Relaxed structures: I4/mcm Mo5Si3(100) on Cmcm VB(010)

2 cells of Mo5Si3(100) on 10 of VB(010), with [010] along [10-3]; the film is strained by −1.7% and −3.3% in the plane and +1.9% along its normal. The learned potential PET-MAD placed the film on the substrate, for up to three pairs of terminations. DFT then relaxed up to 6 Å on each side of the interface, with the rest of the substrate held and the rest of the film rigid, and the same atoms of each slab alone.

The interface (60 B, 60 Mo, 36 Si and 60 V atoms), relaxed in r2SCAN+rVV10:
216
Lattice="-8.8656 3.0308 0 -2.9552 -9.0924 0 0 0 40.32" pbc="T T F"
V -9.605 -6.062 7.363
V -6.65 -6.062 7.363
V -3.695 -6.062 7.363
V -9.605 -3.031 7.363
V -6.65 -3.031 7.363
V -3.695 -3.031 7.363
V -9.605 0 7.363
V -6.65 0 7.363
V -3.695 0 7.363
V -0.74 0 7.363
B -5.172 -7.58 7.93
B -11.082 -4.55 7.93
B -8.127 -4.55 7.93
B -5.172 -4.55 7.93
B -2.217 -4.55 7.93
B -8.127 -1.519 7.93
B -5.172 -1.519 7.93
B -2.217 -1.519 7.93
B -8.127 1.512 7.93
B -5.172 1.512 7.93
B -6.65 -7.577 8.936
B -3.695 -7.577 8.936
B -9.605 -4.546 8.936
B -6.65 -4.546 8.936
B -3.695 -4.546 8.936
B -9.605 -1.515 8.936
B -6.65 -1.515 8.936
B -3.695 -1.515 8.936
B -0.74 -1.515 8.936
B -6.65 1.516 8.936
V -11.082 -6.062 9.617
V -8.126 -6.061 9.617
V -5.171 -6.062 9.617
V -2.216 -6.062 9.617
V -8.126 -3.031 9.617
V -5.171 -3.031 9.617
V -2.216 -3.031 9.617
V -8.126 0 9.617
V -5.171 0 9.617
V -2.216 0 9.617
V -6.649 -7.577 11.256
V -3.694 -7.577 11.256
V -9.604 -4.546 11.256
V -6.649 -4.546 11.256
V -3.694 -4.546 11.256
V -9.604 -1.515 11.256
V -6.649 -1.515 11.256
V -3.694 -1.515 11.256
V -0.739 -1.515 11.256
V -6.649 1.516 11.256
B -11.082 -6.062 11.922
B -8.127 -6.062 11.922
B -5.172 -6.062 11.922
B -2.216 -6.062 11.922
B -8.127 -3.031 11.922
B -5.172 -3.031 11.922
B -2.216 -3.031 11.922
B -8.127 0 11.922
B -5.172 0 11.922
B -2.216 0 11.922
B -9.604 -6.062 12.928
B -6.649 -6.062 12.928
B -3.694 -6.062 12.928
B -9.604 -3.031 12.928
B -6.649 -3.031 12.928
B -3.694 -3.031 12.928
B -9.604 0 12.928
B -6.649 0 12.928
B -3.694 0 12.928
B -0.739 0 12.928
V -5.171 -7.585 13.612
V -11.085 -4.557 13.599
V -8.129 -4.55 13.573
V -5.172 -4.546 13.566
V -2.214 -4.542 13.573
V -8.124 -1.504 13.599
V -5.173 -1.508 13.612
V -2.217 -1.508 13.621
V -8.127 1.515 13.631
V -5.171 1.509 13.621
V -6.637 -6.082 15.221
V -3.682 -6.083 15.215
V -9.605 -3.031 15.201
V -6.662 -3.01 15.215
V -3.706 -3.01 15.221
V -9.601 -6.095 15.269
V -9.608 0.033 15.269
V -6.627 0.015 15.316
V -3.694 0 15.299
V -0.761 -0.016 15.317
B -8.131 -4.559 15.834
B -5.172 -4.546 15.819
B -2.213 -4.534 15.834
B -11.086 -4.572 15.934
B -8.123 -1.49 15.933
B -5.162 -7.562 15.983
B -5.182 -1.53 15.983
B -2.243 -1.523 16.004
B -8.127 1.515 16.034
B -5.145 1.523 16.004
B -9.613 -4.574 16.823
B -3.698 -4.559 16.756
B -6.646 -4.534 16.756
B -9.596 -1.488 16.823
B -6.631 -7.54 16.96
B -3.666 -7.546 16.975
B -3.712 -1.552 16.961
B -6.678 -1.547 16.975
B -0.777 -1.537 17.018
B -6.611 1.537 17.018
V -2.128 -6.007 17.492
V -8.216 -3.086 17.492
V -5.135 -5.963 17.55
V -8.039 -5.922 17.588
V -2.304 -3.171 17.587
V -5.209 -3.13 17.55
V -11.119 -6.085 17.725
V -5.151 -0.07 17.748
V -8.09 0.023 17.726
V -2.238 0.07 17.748
Mo -3.309 -6.84 19.318
Mo -7.037 -2.255 19.318
Mo -1.514 -1.808 19.343
Mo -5.878 1.807 19.342
Si -9.606 -3.032 19.719
Mo -6.122 -6.779 19.793
Mo -4.225 -2.315 19.795
Si -10.241 -5.31 19.913
Mo -5.174 -4.547 19.867
Si -8.972 -0.754 19.911
Si -8.129 1.514 20.009
Mo -3.696 -0.001 20.104
Mo -7.924 -4.774 20.686
Mo -2.423 -4.32 20.687
Mo -6.493 -0.286 20.803
Mo -0.9 0.283 20.805
Si -4.171 -6.192 21.585
Si -6.176 -2.903 21.585
Si -7.755 -7.402 21.676
Si -2.592 -1.693 21.677
Mo -10.705 -3.911 22.121
Mo -8.508 -2.154 22.12
Mo -10.053 -6.636 22.156
Mo -9.16 0.571 22.156
Mo -5.6 -8.175 22.719
Mo -6.251 -5.432 22.681
Mo -4.096 -3.662 22.682
Mo -4.747 -0.919 22.719
Si -8.523 -4.65 23.201
Si -1.825 -4.446 23.202
Si -7.005 -0.116 23.271
Si -0.388 0.111 23.273
Mo -8.273 -7.255 24.133
Mo -3.539 -6.36 24.083
Mo -6.809 -2.734 24.082
Mo -2.075 -1.839 24.134
Si -5.912 -6.818 24.889
Mo -10.346 -5.307 24.877
Si -5.175 -4.546 24.882
Mo -9.605 -3.034 24.892
Si -4.435 -2.272 24.889
Mo -8.868 -0.761 24.877
Si -3.697 0 24.882
Mo -8.127 1.512 24.892
Mo -7.534 -5.004 25.654
Mo -2.815 -4.092 25.656
Mo -6.057 -0.457 25.654
Mo -1.337 0.455 25.656
Si -9.211 -6.928 26.523
Si -2.613 -6.715 26.52
Si -7.733 -2.382 26.523
Si -1.136 -2.169 26.52
Mo -4.87 -5.909 27.08
Mo -5.475 -3.186 27.081
Mo -3.393 -1.363 27.08
Mo -3.997 1.36 27.081
Mo -9.309 -4.392 27.601
Mo -9.906 -1.67 27.599
Mo -7.831 0.154 27.601
Mo -8.429 2.876 27.599
Si -4.786 -8.463 28.131
Si -7.041 -5.179 28.131
Si -3.308 -3.917 28.131
Si -5.563 -0.633 28.131
Mo -3.116 -6.511 29.019
Mo -7.233 -2.579 29.022
Mo -1.638 -1.965 29.019
Mo -5.755 1.968 29.022
Mo -5.914 -6.821 29.774
Si -10.347 -5.3 29.761
Mo -5.176 -4.548 29.776
Si -9.607 -3.026 29.768
Mo -4.436 -2.275 29.774
Si -8.869 -0.754 29.761
Mo -3.698 -0.001 29.776
Si -8.13 1.52 29.768
Mo -7.985 -4.845 30.52
Mo -2.364 -4.243 30.523
Mo -6.508 -0.299 30.52
Mo -0.886 0.304 30.523
Si -4.061 -6.175 31.482
Si -6.286 -2.924 31.49
Si -2.583 -1.629 31.482
Si -4.808 1.622 31.49
Mo -10.04 -6.654 31.899
Mo -10.645 -3.942 31.899
Mo -8.562 -2.108 31.899
Mo -9.168 0.604 31.899
Mo -5.536 -8.205 32.324
Mo -6.292 -5.453 32.326
Mo -4.058 -3.659 32.324
Mo -4.815 -0.907 32.326
Si -8.525 -4.617 33.037
Si -1.812 -4.466 33.04
Si -7.047 -0.071 33.037
Si -0.335 0.08 33.04

The strained slab of I4/mcm Mo5Si3(100) alone (60 Mo and 36 Si atoms), relaxed in r2SCAN+rVV10:
96
Lattice="-8.8656 3.0308 0 -2.9552 -9.0924 0 0 0 26.88" pbc="T T F"
Mo -8.646 -7.126 6.662
Mo -3.186 -6.521 6.663
Mo -7.169 -2.58 6.662
Mo -1.708 -1.975 6.663
Si -10.349 -5.308 6.872
Si -9.611 -3.034 6.899
Si -8.871 -0.762 6.872
Si -8.133 1.513 6.899
Mo -5.915 -6.822 7.273
Mo -5.177 -4.549 7.271
Mo -4.438 -2.276 7.273
Mo -3.7 -0.003 7.271
Mo -7.951 -4.856 7.871
Mo -2.403 -4.242 7.873
Mo -6.474 -0.31 7.871
Mo -0.925 0.304 7.873
Si -4.078 -6.177 8.903
Si -6.275 -2.921 8.903
Si -2.6 -1.631 8.903
Si -4.797 1.626 8.903
Mo -10.084 -6.651 9.227
Mo -10.613 -3.964 9.228
Mo -8.607 -2.105 9.227
Mo -9.135 0.582 9.228
Mo -6.261 -5.441 9.893
Mo -4.092 -3.656 9.894
Mo -4.783 -0.895 9.893
Mo -2.615 0.89 9.894
Si -8.507 -4.662 10.402
Si -1.847 -4.438 10.403
Si -7.029 -0.116 10.402
Si -0.37 0.108 10.403
Mo -3.535 -6.375 11.292
Mo -6.819 -2.723 11.291
Mo -2.058 -1.829 11.292
Mo -5.341 1.824 11.291
Mo -10.349 -5.309 12.047
Mo -8.871 -0.763 12.047
Si -5.915 -6.82 12.059
Si -5.178 -4.548 12.052
Mo -9.608 -3.036 12.062
Si -4.438 -2.274 12.059
Si -3.701 -0.002 12.052
Mo -8.13 1.511 12.062
Mo -7.537 -5.006 12.824
Mo -2.818 -4.093 12.826
Mo -6.06 -0.459 12.824
Mo -1.34 0.453 12.826
Si -9.214 -6.93 13.693
Si -2.617 -6.717 13.69
Si -7.737 -2.384 13.693
Si -1.139 -2.171 13.69
Mo -4.873 -5.911 14.25
Mo -5.478 -3.188 14.251
Mo -3.396 -1.365 14.25
Mo -4 1.358 14.251
Mo -9.312 -4.394 14.771
Mo -9.909 -1.672 14.769
Mo -7.834 0.152 14.771
Mo -8.432 2.874 14.769
Si -7.044 -5.181 15.301
Si -3.311 -3.919 15.301
Si -5.566 -0.635 15.301
Si -1.834 0.627 15.301
Mo -3.119 -6.513 16.189
Mo -7.236 -2.581 16.192
Mo -1.641 -1.966 16.189
Mo -5.758 1.966 16.192
Mo -5.917 -6.823 16.944
Si -10.35 -5.302 16.931
Mo -5.179 -4.55 16.946
Si -9.61 -3.028 16.938
Mo -4.439 -2.277 16.944
Si -8.872 -0.756 16.931
Mo -3.701 -0.003 16.946
Si -8.133 1.518 16.938
Mo -7.988 -4.847 17.69
Mo -2.367 -4.244 17.693
Mo -6.511 -0.301 17.69
Mo -0.89 0.302 17.693
Si -4.064 -6.177 18.652
Si -6.289 -2.926 18.66
Si -2.586 -1.631 18.652
Si -4.811 1.62 18.66
Mo -10.043 -6.656 19.069
Mo -10.648 -3.944 19.07
Mo -8.565 -2.11 19.069
Mo -9.171 0.602 19.07
Mo -5.539 -8.207 19.494
Mo -6.295 -5.455 19.496
Mo -4.061 -3.661 19.494
Mo -4.818 -0.908 19.496
Si -8.528 -4.619 20.207
Si -1.815 -4.468 20.21
Si -7.051 -0.073 20.207
Si -0.338 0.078 20.21

The interface (60 B, 60 Mo, 36 Si and 60 V atoms), relaxed in r2SCAN+rVV10:
216
Lattice="-8.8656 3.0308 0 -2.9552 -9.0924 0 0 0 38.4" pbc="T T F"
V -9.605 -6.062 6.617
V -6.65 -6.062 6.617
V -3.695 -6.062 6.617
V -9.605 -3.031 6.617
V -6.65 -3.031 6.617
V -3.695 -3.031 6.617
V -9.605 0 6.617
V -6.65 0 6.617
V -3.695 0 6.617
V -0.74 0 6.617
B -5.172 -7.58 7.184
B -11.082 -4.55 7.184
B -8.127 -4.55 7.184
B -5.172 -4.55 7.184
B -2.217 -4.55 7.184
B -8.127 -1.519 7.184
B -5.172 -1.519 7.184
B -2.217 -1.519 7.184
B -8.127 1.512 7.184
B -5.172 1.512 7.184
B -6.65 -7.577 8.19
B -3.695 -7.577 8.19
B -9.605 -4.546 8.19
B -6.65 -4.546 8.19
B -3.695 -4.546 8.19
B -9.605 -1.515 8.19
B -6.65 -1.515 8.19
B -3.695 -1.515 8.19
B -0.74 -1.515 8.19
B -6.65 1.516 8.19
V -11.082 -6.062 8.871
V -8.126 -6.061 8.871
V -5.171 -6.062 8.871
V -2.216 -6.062 8.871
V -8.126 -3.031 8.871
V -5.171 -3.031 8.871
V -2.216 -3.031 8.871
V -8.126 0 8.871
V -5.171 0 8.871
V -2.216 0 8.871
V -6.649 -7.577 10.509
V -3.694 -7.577 10.509
V -9.604 -4.546 10.509
V -6.649 -4.546 10.509
V -3.694 -4.546 10.509
V -9.604 -1.515 10.509
V -6.649 -1.515 10.509
V -3.694 -1.515 10.509
V -0.739 -1.515 10.509
V -6.649 1.516 10.509
B -11.082 -6.062 11.176
B -8.127 -6.062 11.176
B -5.172 -6.062 11.176
B -2.216 -6.062 11.176
B -8.127 -3.031 11.176
B -5.172 -3.031 11.176
B -2.216 -3.031 11.176
B -8.127 0 11.176
B -5.172 0 11.176
B -2.216 0 11.176
B -9.604 -6.062 12.182
B -6.649 -6.062 12.182
B -3.694 -6.062 12.182
B -9.604 -3.031 12.182
B -6.649 -3.031 12.182
B -3.694 -3.031 12.182
B -9.604 0 12.182
B -6.649 0 12.182
B -3.694 0 12.182
B -0.739 0 12.182
V -2.216 -1.515 12.844
V -5.169 -7.572 12.864
V -2.219 -4.551 12.864
V -11.084 -4.544 12.87
V -8.127 -4.546 12.863
V -5.17 -4.548 12.87
V -8.124 -1.518 12.859
V -5.172 -1.515 12.851
V -8.126 1.515 12.851
V -5.174 1.518 12.859
V -9.61 -6.064 14.516
V -6.653 -6.054 14.503
V -3.694 -6.061 14.528
V -9.601 -3.038 14.503
V -6.644 -3.028 14.516
V -3.695 -3.046 14.49
V -9.607 -0.01 14.485
V -6.649 0 14.498
V -3.692 0.009 14.485
V -0.739 0.015 14.49
B -5.169 -1.513 15.148
B -2.217 -1.515 15.131
B -8.13 1.513 15.148
B -5.163 -7.553 15.194
B -5.162 -4.551 15.22
B -2.225 -4.57 15.194
B -11.092 -4.541 15.22
B -8.127 -4.546 15.191
B -8.114 -1.508 15.18
B -5.185 1.508 15.18
B -6.655 -7.57 16.12
B -9.599 -1.523 16.12
B -3.679 -1.516 16.092
B -0.754 -1.515 16.092
B -3.697 -7.556 16.24
B -9.61 -4.56 16.159
B -3.691 -4.567 16.24
B -6.644 -4.533 16.158
B -6.652 -1.503 16.203
B -6.647 1.503 16.202
V -2.211 -3.041 16.815
V -5.186 -0.064 16.834
V -2.222 0.011 16.814
V -8.113 0.064 16.833
V -11.149 -6.127 16.854
V -8.139 -6.075 16.854
V -5.201 -6.077 16.936
V -2.187 -6.047 16.937
V -8.115 -3.017 16.854
V -5.105 -2.966 16.855
Si -6.913 -7.699 18.221
Si -9.338 -1.393 18.221
Si -9.75 -4.858 18.335
Si -6.505 -4.237 18.335
Mo -3.446 -7.604 18.71
Mo -3.945 -4.521 18.711
Mo -6.561 -1.38 18.676
Mo -6.741 1.379 18.673
Mo -1.97 -2.734 19.186
Mo -2.463 -0.3 19.185
Mo -7.805 -5.919 19.604
Mo -8.452 -3.176 19.603
Si -4.351 -2.092 19.799
Si -8.949 2.09 19.801
Si -5.44 -6.56 19.863
Si -1.95 -5.564 19.862
Mo -8.958 -0.469 20.728
Mo -4.344 0.466 20.724
Mo -10.477 -5.029 20.831
Mo -5.78 -4.065 20.83
Si -6.651 -0.001 21.372
Mo -4.394 -8.363 21.575
Si -8.917 -6.847 21.583
Mo -3.695 -6.062 21.564
Mo -2.996 -3.762 21.575
Si -7.34 -2.247 21.583
Mo -2.217 -1.516 21.64
Si -8.128 -4.547 21.678
Mo -6.505 -6.387 22.34
Mo -9.752 -2.708 22.342
Mo -4.999 -1.788 22.349
Mo -8.303 1.786 22.351
Si -2.561 -7.69 23.216
Si -4.83 -4.435 23.215
Si -1.089 -3.198 23.196
Si -3.347 0.165 23.194
Mo -9.169 -5.459 23.779
Mo -7.086 -3.636 23.779
Mo -7.691 -0.913 23.779
Mo -5.609 0.91 23.779
Mo -4.734 -6.974 24.298
Mo -2.659 -5.149 24.299
Mo -3.257 -2.427 24.298
Mo -1.181 -0.603 24.299
Si -6.994 -6.172 24.853
Si -9.264 -2.925 24.854
Si -5.517 -1.626 24.853
Si -7.787 1.621 24.854
Mo -10.942 -4.851 25.723
Mo -5.317 -4.242 25.721
Mo -9.464 -0.304 25.723
Mo -3.839 0.304 25.721
Si -4.434 -8.333 26.497
Mo -8.868 -6.822 26.485
Si -3.697 -6.061 26.49
Mo -8.127 -4.549 26.499
Si -2.957 -3.787 26.497
Mo -7.39 -2.276 26.485
Si -2.22 -1.515 26.49
Mo -6.649 -0.003 26.499
Mo -6.067 -6.516 27.22
Mo -10.191 -2.578 27.221
Mo -4.589 -1.969 27.22
Mo -8.714 1.968 27.221
Si -9.989 -5.186 28.152
Si -6.265 -3.908 28.154
Si -8.511 -0.64 28.152
Si -4.788 0.639 28.154
Mo -3.378 -7.426 28.645
Mo -4.009 -4.694 28.647
Mo -1.901 -2.88 28.645
Mo -2.532 -0.148 28.647
Mo -7.88 -5.889 29.282
Mo -8.377 -3.203 29.279
Mo -6.402 -1.343 29.282
Mo -6.899 1.343 29.279
Si -5.57 -6.702 29.621
Si -1.819 -5.415 29.622
Si -4.093 -2.156 29.621
Si -0.341 -0.869 29.622
Mo -10.499 -5 30.668
Mo -5.755 -4.092 30.672
Mo -9.021 -0.453 30.668
Mo -4.277 0.454 30.672
Mo -4.436 -8.334 31.223
Mo -3.694 -6.062 31.216
Mo -2.959 -3.788 31.223
Mo -2.216 -1.515 31.216
Si -8.867 -6.818 31.603
Si -8.127 -4.547 31.625
Si -7.389 -2.272 31.603
Si -6.649 0 31.625
Mo -6.402 -6.377 31.877
Mo -9.851 -2.721 31.877
Mo -4.924 -1.831 31.877
Mo -8.374 1.825 31.877

The strained slab of I4/mcm Mo5Si3(100) alone (60 Mo and 36 Si atoms), relaxed in r2SCAN+rVV10:
96
Lattice="-8.8656 3.0308 0 -2.9552 -9.0924 0 0 0 26.88" pbc="T T F"
Si -9.877 -5.231 6.626
Si -6.383 -3.859 6.626
Si -8.4 -0.686 6.626
Si -4.907 0.685 6.626
Mo -3.251 -7.471 7.348
Mo -4.147 -4.66 7.349
Mo -1.774 -2.925 7.348
Mo -2.67 -0.113 7.349
Mo -7.78 -5.919 7.793
Mo -8.48 -3.173 7.792
Mo -6.303 -1.372 7.792
Mo -7.003 1.375 7.792
Si -5.506 -6.721 8.221
Si -1.892 -5.409 8.221
Si -4.029 -2.174 8.221
Si -0.415 -0.862 8.222
Mo -10.492 -5.006 9.133
Mo -5.772 -4.089 9.133
Mo -9.015 -0.46 9.133
Mo -4.295 0.457 9.133
Mo -4.438 -8.337 9.949
Si -8.871 -6.82 9.915
Mo -3.699 -6.064 9.948
Si -8.132 -4.547 9.923
Mo -2.961 -3.791 9.949
Si -7.393 -2.274 9.915
Mo -2.222 -1.518 9.949
Si -6.654 -0.001 9.923
Mo -6.512 -6.362 10.672
Mo -9.752 -2.734 10.673
Mo -5.035 -1.816 10.672
Mo -8.275 1.812 10.673
Si -2.567 -7.708 11.561
Si -4.832 -4.42 11.56
Si -1.089 -3.162 11.561
Si -3.354 0.127 11.56
Mo -9.173 -5.46 12.113
Mo -7.09 -3.637 12.113
Mo -7.695 -0.914 12.113
Mo -5.613 0.909 12.113
Mo -4.738 -6.975 12.631
Mo -2.663 -5.151 12.633
Mo -3.261 -2.429 12.631
Mo -1.185 -0.605 12.633
Si -6.998 -6.173 13.187
Si -9.268 -2.927 13.188
Si -5.521 -1.627 13.187
Si -7.791 1.619 13.188
Mo -10.945 -4.852 14.057
Mo -5.321 -4.244 14.055
Mo -9.468 -0.306 14.057
Mo -3.843 0.303 14.055
Si -4.438 -8.335 14.831
Mo -8.872 -6.823 14.819
Si -3.701 -6.062 14.824
Mo -8.131 -4.55 14.833
Si -2.961 -3.789 14.831
Mo -7.394 -2.277 14.819
Si -2.223 -1.516 14.824
Mo -6.653 -0.004 14.833
Mo -6.071 -6.517 15.554
Mo -10.195 -2.58 15.555
Mo -4.593 -1.971 15.554
Mo -8.718 1.967 15.555
Si -9.993 -5.188 16.486
Si -6.269 -3.909 16.488
Si -8.515 -0.642 16.486
Si -4.792 0.637 16.488
Mo -3.382 -7.427 16.978
Mo -4.013 -4.695 16.981
Mo -1.905 -2.881 16.978
Mo -2.535 -0.149 16.981
Mo -7.884 -5.891 17.616
Mo -8.381 -3.204 17.613
Mo -6.406 -1.345 17.616
Mo -6.903 1.342 17.613
Si -5.574 -6.704 17.955
Si -1.823 -5.417 17.956
Si -4.097 -2.158 17.955
Si -0.345 -0.871 17.956
Mo -10.503 -5.001 19.002
Mo -5.759 -4.094 19.006
Mo -9.025 -0.455 19.002
Mo -4.281 0.453 19.006
Mo -3.698 -6.063 19.55
Mo -2.22 -1.517 19.55
Mo -4.44 -8.335 19.557
Mo -2.963 -3.789 19.557
Si -8.871 -6.82 19.937
Si -7.393 -2.273 19.937
Si -8.13 -4.548 19.959
Si -6.653 -0.002 19.959
Mo -6.405 -6.379 20.211
Mo -9.855 -2.722 20.211
Mo -4.928 -1.832 20.211
Mo -8.378 1.824 20.211

The interface (60 B, 60 Mo, 36 Si and 60 V atoms), relaxed in r2SCAN+rVV10:
216
Lattice="-8.8656 3.0308 0 -2.9552 -9.0924 0 0 0 38.4" pbc="T T F"
B -9.601 -6.064 6.537
B -6.646 -6.064 6.537
B -3.691 -6.064 6.537
B -9.601 -3.033 6.537
B -6.646 -3.033 6.537
B -3.691 -3.033 6.537
B -9.601 -0.002 6.537
B -6.646 -0.002 6.537
B -3.691 -0.002 6.537
B -0.736 -0.002 6.537
V -5.17 -7.577 6.887
V -11.08 -4.546 6.887
V -8.125 -4.546 6.887
V -5.17 -4.546 6.887
V -2.214 -4.546 6.887
V -8.125 -1.515 6.887
V -5.17 -1.515 6.887
V -2.214 -1.515 6.887
V -8.125 1.515 6.887
V -5.17 1.515 6.887
V -9.604 -6.063 8.644
V -6.649 -6.063 8.644
V -3.693 -6.063 8.644
V -9.604 -3.032 8.644
V -6.649 -3.032 8.644
V -3.693 -3.032 8.644
V -9.604 -0.001 8.644
V -6.649 -0.001 8.644
V -3.693 -0.001 8.644
V -0.738 -0.001 8.644
B -5.171 -7.579 9.266
B -11.082 -4.548 9.266
B -8.127 -4.548 9.266
B -5.171 -4.548 9.266
B -2.216 -4.548 9.266
B -8.127 -1.517 9.266
B -5.171 -1.517 9.266
B -2.216 -1.517 9.266
B -8.127 1.514 9.266
B -5.171 1.514 9.266
B -6.649 -7.577 10.296
B -3.694 -7.577 10.296
B -9.605 -4.547 10.296
B -6.649 -4.547 10.296
B -3.694 -4.547 10.296
B -9.605 -1.516 10.296
B -6.649 -1.516 10.296
B -3.694 -1.516 10.296
B -0.739 -1.516 10.296
B -6.649 1.515 10.296
V -11.082 -6.062 10.969
V -8.127 -6.061 10.969
V -5.171 -6.061 10.969
V -2.216 -6.061 10.969
V -8.126 -3.031 10.969
V -5.171 -3.031 10.969
V -2.216 -3.031 10.969
V -8.127 0 10.969
V -5.171 0 10.969
V -2.216 0 10.969
V -6.648 -7.582 12.595
V -3.697 -7.576 12.602
V -9.608 -4.544 12.587
V -6.645 -4.549 12.587
V -3.69 -4.548 12.602
V -9.604 -1.51 12.595
V -6.645 -1.516 12.592
V -3.69 -1.519 12.602
V -0.742 -1.512 12.602
V -6.652 1.516 12.592
B -11.082 -6.051 13.27
B -8.13 -6.062 13.264
B -5.167 -6.069 13.281
B -2.22 -6.055 13.281
B -8.123 -3.031 13.264
B -5.171 -3.042 13.27
B -2.212 -3.027 13.293
B -8.129 -0.002 13.269
B -5.168 0.001 13.269
B -2.22 -0.004 13.293
B -9.606 -6.054 14.291
B -6.651 -6.068 14.267
B -3.693 -6.062 14.315
B -9.602 -3.025 14.267
B -6.647 -3.039 14.291
B -3.694 -3.033 14.297
B -9.601 0.001 14.312
B -6.649 0 14.282
B -3.696 -0.002 14.312
B -0.738 0.002 14.297
V -8.126 -4.546 14.937
V -5.17 -1.525 14.925
V -8.127 1.525 14.925
V -5.177 -7.587 14.983
V -5.175 -4.565 14.965
V -11.077 -4.528 14.965
V -2.21 -4.537 14.983
V -8.117 -1.524 14.958
V -2.216 -1.516 15.026
V -5.18 1.524 14.958
V -6.68 -6.098 16.523
V -9.572 -2.995 16.523
V -9.607 -6.017 16.601
V -6.645 -3.076 16.602
V -3.686 -3.087 16.604
V -6.649 0 16.6
V -0.746 0.056 16.604
V -3.693 -6.062 16.681
V -9.555 0.02 16.662
V -3.742 -0.021 16.663
B -5.244 -1.562 17.041
B -8.053 1.561 17.041
B -5.147 -4.585 17.23
B -11.105 -4.508 17.23
B -8.126 -4.546 17.171
B -8.072 -1.576 17.231
B -5.225 1.576 17.23
B -5.173 -7.682 17.273
B -2.213 -4.441 17.273
B -2.216 -1.516 17.387
Si -5.533 -6.207 18.52
Si -10.719 -2.886 18.52
Si -4.04 -1.786 18.542
Si -9.257 1.785 18.542
Mo -6.457 -1.33 18.937
Mo -6.84 1.33 18.937
Mo -7.937 -5.916 18.953
Mo -8.314 -3.177 18.953
Mo -3.5 -7.505 19.241
Mo -3.886 -4.619 19.241
Mo -1.983 -2.925 19.28
Mo -2.448 -0.106 19.28
Si -10.078 -5.169 19.949
Si -6.174 -3.924 19.949
Si -8.605 -0.626 19.948
Si -4.691 0.625 19.948
Mo -6.027 -6.5 20.873
Mo -10.225 -2.593 20.873
Mo -4.552 -1.986 20.89
Mo -8.745 1.986 20.889
Si -4.437 -8.331 21.605
Mo -8.866 -6.817 21.633
Si -3.693 -6.062 21.581
Mo -8.125 -4.547 21.64
Si -2.95 -3.793 21.605
Mo -7.385 -2.276 21.633
Si -2.216 -1.516 21.594
Mo -6.648 -0.001 21.62
Mo -10.932 -4.847 22.414
Mo -5.32 -4.246 22.416
Mo -9.456 -0.303 22.401
Mo -3.841 0.302 22.403
Si -7.002 -6.2 23.268
Si -9.249 -2.894 23.267
Si -5.523 -1.649 23.268
Si -7.773 1.648 23.266
Mo -4.734 -6.974 23.827
Mo -2.651 -5.151 23.827
Mo -3.256 -2.428 23.827
Mo -1.173 -0.605 23.827
Mo -9.165 -5.458 24.346
Mo -7.089 -3.634 24.347
Mo -7.687 -0.912 24.346
Mo -5.612 0.913 24.347
Si -2.559 -7.687 24.902
Si -4.829 -4.44 24.903
Si -1.082 -3.141 24.902
Si -3.352 0.106 24.903
Mo -6.506 -6.365 25.771
Mo -9.747 -2.726 25.77
Mo -5.029 -1.819 25.771
Mo -8.27 1.82 25.77
Mo -4.433 -8.337 26.533
Si -8.865 -6.818 26.545
Mo -3.692 -6.064 26.548
Si -8.127 -4.545 26.538
Mo -2.955 -3.791 26.533
Si -7.387 -2.271 26.545
Mo -2.214 -1.518 26.548
Si -6.65 0.001 26.538
Mo -10.497 -5 27.268
Mo -5.756 -4.093 27.269
Mo -9.019 -0.454 27.268
Mo -4.279 0.453 27.269
Si -5.554 -6.702 28.2
Si -1.83 -5.423 28.202
Si -4.076 -2.155 28.2
Si -0.352 -0.876 28.202
Mo -7.809 -5.91 28.693
Mo -8.44 -3.178 28.695
Mo -6.331 -1.364 28.693
Mo -6.962 1.368 28.695
Mo -3.445 -7.404 29.33
Mo -3.942 -4.718 29.327
Mo -1.967 -2.858 29.33
Mo -2.464 -0.171 29.327
Si -10.001 -5.187 29.669
Si -6.249 -3.9 29.67
Si -8.523 -0.64 29.669
Si -4.771 0.647 29.67
Mo -6.064 -6.515 30.716
Mo -10.185 -2.576 30.721
Mo -4.586 -1.968 30.716
Mo -8.708 1.97 30.721
Mo -8.867 -6.818 31.272
Mo -8.124 -4.546 31.264
Mo -7.389 -2.272 31.272
Mo -6.647 0 31.264
Si -4.432 -8.333 31.651
Si -3.691 -6.061 31.674
Si -2.954 -3.787 31.651
Si -2.214 -1.515 31.674
Mo -10.832 -4.861 31.925
Mo -5.416 -4.236 31.926
Mo -9.354 -0.315 31.925
Mo -3.939 0.31 31.926
